Relaxed structures: Fm-3m SrSe(100) on P63/mmc BN(0001)

4 cells of SrSe(100) on 14 of BN(0001), with [011] along [1-100]; the film is strained by −0.9% and −1.9% in the plane and +0.7% along its normal. The learned potential PET-MAD placed the film on the substrate, for up to three pairs of terminations. DFT then relaxed up to 6 Å on each side of the interface, with the rest of the substrate held and the rest of the film rigid, and the same atoms of each slab alone.

The interface (84 B, 84 N, 24 Se and 24 Sr atoms), relaxed in r2SCAN+rVV10:
216
Lattice="0 4.3341 0 -17.516 0 0 0 0 50.4" pbc="T T F"
N -16.248 0.723 7.314
N -13.746 0.723 7.314
N -11.244 0.723 7.314
N -8.742 0.723 7.314
N -6.239 0.723 7.314
N -3.737 0.723 7.314
N -1.235 0.723 7.314
B -17.499 1.445 7.315
B -14.997 1.445 7.315
B -12.495 1.445 7.315
B -9.992 1.445 7.315
B -7.49 1.445 7.315
B -4.988 1.445 7.315
B -2.486 1.445 7.315
N -17.5 2.89 7.314
N -14.997 2.89 7.314
N -12.495 2.89 7.314
N -9.993 2.89 7.314
N -7.49 2.89 7.314
N -4.988 2.89 7.314
N -2.486 2.89 7.314
B -16.248 3.612 7.315
B -13.746 3.612 7.315
B -11.244 3.612 7.315
B -8.741 3.612 7.315
B -6.239 3.612 7.315
B -3.737 3.612 7.315
B -1.234 3.612 7.315
B -16.274 0.713 10.638
B -13.772 0.713 10.638
B -11.27 0.713 10.638
B -8.768 0.713 10.638
B -6.265 0.713 10.638
B -3.763 0.713 10.638
B -1.261 0.713 10.638
N -15.023 1.436 10.638
N -12.521 1.436 10.638
N -10.019 1.436 10.638
N -7.517 1.436 10.638
N -5.014 1.436 10.638
N -2.512 1.436 10.638
N -0.01 1.436 10.638
B -15.023 2.88 10.638
B -12.521 2.88 10.638
B -10.019 2.88 10.638
B -7.516 2.88 10.638
B -5.014 2.88 10.638
B -2.512 2.88 10.638
B -0.01 2.88 10.638
N -16.275 3.603 10.638
N -13.772 3.603 10.638
N -11.27 3.603 10.638
N -8.768 3.603 10.638
N -6.266 3.603 10.638
N -3.763 3.603 10.638
N -1.261 3.603 10.638
N -16.265 0.722 14.006
N -13.763 0.722 14.006
N -11.26 0.722 14.006
N -8.758 0.722 14.006
N -6.256 0.722 14.006
N -3.753 0.722 14.006
N -1.251 0.722 14.006
B -15.014 1.445 14.006
B -12.511 1.445 14.006
B -10.009 1.445 14.006
B -7.507 1.445 14.006
B -5.005 1.445 14.006
B -2.502 1.445 14.006
B 0 1.445 14.006
N -15.014 2.889 14.006
N -12.511 2.889 14.006
N -10.009 2.889 14.006
N -7.507 2.889 14.006
N -5.005 2.889 14.006
N -2.502 2.889 14.006
N 0 2.889 14.006
B -16.265 3.612 14.006
B -13.763 3.612 14.006
B -11.26 3.612 14.006
B -8.758 3.612 14.006
B -6.256 3.612 14.006
B -3.753 3.612 14.006
B -1.251 3.612 14.006
B -16.265 0.722 17.242
B -13.763 0.722 17.242
B -11.26 0.722 17.242
B -8.758 0.722 17.242
B -6.256 0.722 17.242
B -3.753 0.722 17.242
B -1.251 0.722 17.242
N -15.014 1.445 17.242
N -12.511 1.445 17.242
N -10.009 1.445 17.242
N -7.507 1.445 17.242
N -5.005 1.445 17.242
N -2.502 1.445 17.242
N 0 1.445 17.242
B -15.014 2.889 17.242
B -12.511 2.889 17.242
B -10.009 2.889 17.242
B -7.507 2.889 17.242
B -5.005 2.889 17.242
B -2.502 2.889 17.242
B 0 2.889 17.242
N -16.265 3.612 17.242
N -13.763 3.612 17.242
N -11.26 3.612 17.242
N -8.758 3.612 17.242
N -6.256 3.612 17.242
N -3.753 3.612 17.242
N -1.251 3.612 17.242
N -13.755 0.737 20.548
N -11.252 0.737 20.55
N -8.75 0.738 20.549
N -6.248 0.736 20.55
N -3.746 0.737 20.55
N -1.244 0.737 20.549
B -17.509 1.46 20.548
B -15.006 1.46 20.547
B -12.504 1.459 20.547
B -10.001 1.461 20.548
B -7.498 1.459 20.547
B -4.997 1.459 20.548
B -2.495 1.46 20.547
N -17.508 2.904 20.547
N -15.007 2.905 20.547
N -12.505 2.904 20.547
N -10.002 2.905 20.546
N -7.5 2.904 20.547
N -4.997 2.903 20.547
N -2.495 2.904 20.548
B -16.258 3.627 20.547
B -13.756 3.626 20.549
B -11.254 3.627 20.547
B -8.751 3.627 20.549
B -6.249 3.626 20.548
B -3.747 3.626 20.548
B -1.244 3.626 20.549
N -16.258 0.738 20.55
B -7.501 2.881 23.849
B -2.494 2.881 23.849
N -13.755 3.6 23.791
N -8.749 3.599 23.802
N -6.25 3.599 23.828
N -3.745 3.6 23.827
N -1.245 3.598 23.803
B -16.259 0.707 23.855
B -13.754 0.704 23.869
B -11.251 0.707 23.855
B -8.752 0.704 23.865
B -6.244 0.707 23.858
B -3.75 0.707 23.857
B -1.241 0.704 23.865
N -17.509 1.431 23.866
N -15.007 1.431 23.898
N -12.502 1.432 23.896
N -10.001 1.431 23.867
N -7.498 1.432 23.92
N -4.998 1.433 23.851
N -2.495 1.431 23.92
B -17.511 2.878 23.856
B -15.002 2.881 23.853
B -12.507 2.881 23.854
B -9.998 2.878 23.856
B -4.997 2.88 23.855
N -16.256 3.598 23.852
N -11.252 3.598 23.853
Se -13.741 3.524 27.32
Se -9.361 3.522 27.326
Se -4.983 3.521 27.331
Se -0.605 3.522 27.326
Sr -15.931 1.357 27.379
Sr -11.551 1.357 27.379
Sr -7.172 1.355 27.389
Sr -2.794 1.355 27.39
Se -15.929 1.352 30.466
Se -11.552 1.352 30.465
Se -7.173 1.352 30.471
Se -2.792 1.352 30.471
Sr -13.741 3.519 30.455
Sr -9.363 3.519 30.457
Sr -4.983 3.519 30.459
Sr -0.602 3.519 30.457
Sr -15.93 1.352 33.597
Sr -11.551 1.352 33.597
Sr -7.172 1.352 33.597
Sr -2.793 1.352 33.597
Se -13.741 3.519 33.597
Se -9.362 3.519 33.597
Se -4.983 3.519 33.597
Se -0.604 3.519 33.597
Se -15.93 1.352 36.743
Se -11.551 1.352 36.743
Se -7.172 1.352 36.743
Se -2.793 1.352 36.743
Sr -13.741 3.519 36.743
Sr -9.362 3.519 36.743
Sr -4.983 3.519 36.743
Sr -0.604 3.519 36.743
Sr -15.926 1.357 39.891
Sr -11.547 1.357 39.891
Sr -7.168 1.357 39.891
Sr -2.789 1.357 39.891
Se -13.739 3.523 39.865
Se -9.36 3.523 39.865
Se -4.981 3.523 39.865
Se -0.602 3.523 39.865
Sr -13.739 3.524 42.942
Sr -9.36 3.524 42.942
Sr -4.981 3.524 42.942
Sr -0.602 3.524 42.942
Se -15.929 1.358 43.025
Se -11.55 1.358 43.025
Se -7.171 1.358 43.025
Se -2.792 1.358 43.025

The strained slab of Fm-3m SrSe(100) alone (24 Se and 24 Sr atoms), relaxed in r2SCAN+rVV10:
48
Lattice="0 4.3341 0 -17.516 0 0 0 0 28.8" pbc="T T F"
Se -13.736 3.51 6.549
Se -9.358 3.51 6.546
Se -4.979 3.51 6.547
Se -0.6 3.51 6.548
Sr -15.927 1.342 6.628
Sr -11.547 1.342 6.63
Sr -7.168 1.343 6.63
Sr -2.788 1.342 6.629
Se -15.928 1.341 9.705
Se -11.549 1.341 9.705
Se -7.17 1.341 9.706
Se -2.79 1.341 9.705
Sr -13.738 3.507 9.678
Sr -9.358 3.507 9.679
Sr -4.979 3.506 9.678
Sr -0.6 3.508 9.679
Sr -15.927 1.338 12.826
Sr -11.548 1.338 12.826
Sr -7.169 1.338 12.826
Sr -2.79 1.338 12.826
Se -13.738 3.505 12.826
Se -9.359 3.505 12.826
Se -4.98 3.505 12.826
Se -0.601 3.505 12.826
Se -15.927 1.338 15.972
Se -11.548 1.338 15.972
Se -7.169 1.338 15.972
Se -2.79 1.338 15.972
Sr -13.738 3.505 15.972
Sr -9.359 3.505 15.972
Sr -4.98 3.505 15.972
Sr -0.601 3.505 15.972
Sr -15.924 1.343 19.12
Sr -11.545 1.343 19.12
Sr -7.166 1.343 19.12
Sr -2.787 1.343 19.12
Se -13.736 3.509 19.094
Se -9.357 3.509 19.094
Se -4.979 3.509 19.094
Se -0.599 3.509 19.094
Sr -13.736 3.51 22.171
Sr -9.357 3.51 22.171
Sr -4.978 3.51 22.171
Sr -0.599 3.51 22.171
Se -15.926 1.343 22.254
Se -11.547 1.343 22.254
Se -7.168 1.343 22.254
Se -2.789 1.343 22.254
